Relaxed point defects in Al17CuCa7Se32 (P1)

Each is one defect in a periodic cell, named by the atoms that it adds and removes. Nearby atoms may have rearranged, and its site needn't be the most stable one. Unless it was free, the lattice is the bulk crystal's, which may come from another functional.

One Al vacancy (Al33Ca14Cu2Se64, net moment 1 μB), relaxed in r2SCAN:
113
Lattice="-10.7995 -10.7257 0.0091 -21.6088 0.0854 0.0056 10.798 21.4687 -12.4549" pbc="T T T"
Ca -16.271 10.822 -12.429
Ca -5.177 10.793 -12.36
Al -2.556 13.513 -12.425
Al 2.693 13.468 -12.411
Al -7.862 13.672 -12.41
Al -2.744 18.635 -12.432
Al -13.525 18.678 -12.405
Al -8.029 18.7 -12.381
Al -9.748 11.134 -12.082
Cu -11.935 10.185 -12.035
Se -18.815 9.894 -10.959
Se -7.901 9.862 -10.984
Se -2.655 11.601 -10.963
Se -13.553 11.697 -10.985
Se -4.516 8.07 -10.851
Se -9.759 13.358 -10.918
Se -17.038 13.503 -10.868
Se -0.851 18.774 -10.906
Se -15.308 8.057 -10.827
Se -6.119 13.473 -10.824
Se 0.913 13.477 -10.826
Se -11.648 18.765 -10.836
Se -2.615 15.24 -10.75
Se -13.419 15.3 -10.739
Se -8.063 16.97 -10.726
Se 2.753 16.987 -10.743
Ca -16.102 5.43 -9.27
Al -8.079 8.148 -9.254
Al -18.808 8.224 -9.302
Al -13.459 8.186 -9.304
Al -2.676 8.202 -9.312
Al -7.944 13.316 -9.276
Al -2.668 13.29 -9.314
Al 2.737 13.317 -9.328
Al -13.453 13.377 -9.286
Ca 0.083 15.977 -9.305
Ca 5.444 16.046 -9.316
Ca -21.595 5.541 -9.161
Se -18.864 4.528 -7.862
Se -13.421 6.262 -7.851
Se -2.68 6.259 -7.857
Se -22.408 2.762 -7.755
Se -8.006 4.514 -7.823
Se 0.945 8.042 -7.757
Se -6.228 8.081 -7.751
Se -15.281 2.731 -7.73
Se -11.626 2.675 -7.744
Se -4.477 2.67 -7.744
Se -17.004 8.077 -7.725
Se -9.907 8.078 -7.744
Se -13.44 9.909 -7.65
Se -2.657 9.89 -7.633
Se -8.026 11.614 -7.633
Se 2.757 11.598 -7.647
Al -18.847 2.837 -6.167
Al -13.443 2.835 -6.196
Al -8.028 2.789 -6.182
Al -2.641 2.8 -6.206
Al -18.845 7.976 -6.194
Al -13.449 7.976 -6.191
Al -8.061 7.96 -6.202
Al -2.656 7.957 -6.178
Ca 0.056 10.728 -6.22
Ca -16.155 10.776 -6.211
Ca -21.571 0.07 -6.11
Ca -16.132 0.06 -6.146
Se -8.04 -0.897 -4.745
Se -18.859 -0.836 -4.736
Se -13.435 0.914 -4.728
Se -24.253 0.963 -4.744
Se -15.302 8.097 -4.67
Se -15.294 -2.651 -4.634
Se -11.623 -2.653 -4.628
Se -22.433 -2.624 -4.612
Se -6.222 2.641 -4.597
Se -20.66 2.702 -4.623
Se -17.002 2.728 -4.648
Se -9.887 2.692 -4.645
Se -2.654 4.519 -4.564
Se -13.458 4.56 -4.552
Se -8.051 6.248 -4.543
Se -18.856 6.259 -4.546
Al -13.456 -2.551 -3.091
Al -8.046 -2.623 -3.089
Al -24.296 -2.524 -3.101
Al -18.827 -2.544 -3.078
Al -18.812 2.573 -3.063
Al -13.429 2.641 -3.072
Al -8.085 2.61 -3.104
Al -2.606 2.604 -3.074
Ca -16.182 5.384 -3.079
Ca -10.817 5.378 -3.119
Ca -5.316 5.375 -3.114
Ca -10.721 -5.414 -3.012
Se -18.799 -6.187 -1.657
Se -13.46 -4.497 -1.66
Se -11.584 -7.975 -1.56
Se -8.031 -6.277 -1.634
Se -24.317 -4.454 -1.648
Se -6.195 -2.695 -1.551
Se -26.066 -7.965 -1.529
Se -15.239 -8.045 -1.504
Se -22.396 -7.915 -1.533
Se -20.639 -2.851 -1.518
Se -17.022 -2.68 -1.517
Se -9.86 -2.714 -1.54
Se -2.678 -0.882 -1.456
Se -13.596 -0.849 -1.416
Se -18.821 0.896 -1.412
Se -7.968 0.895 -1.359
Cu -22.235 -1.457 -0.49
Al -24.228 -7.838 0
Al -8.03 -2.871 -0.039
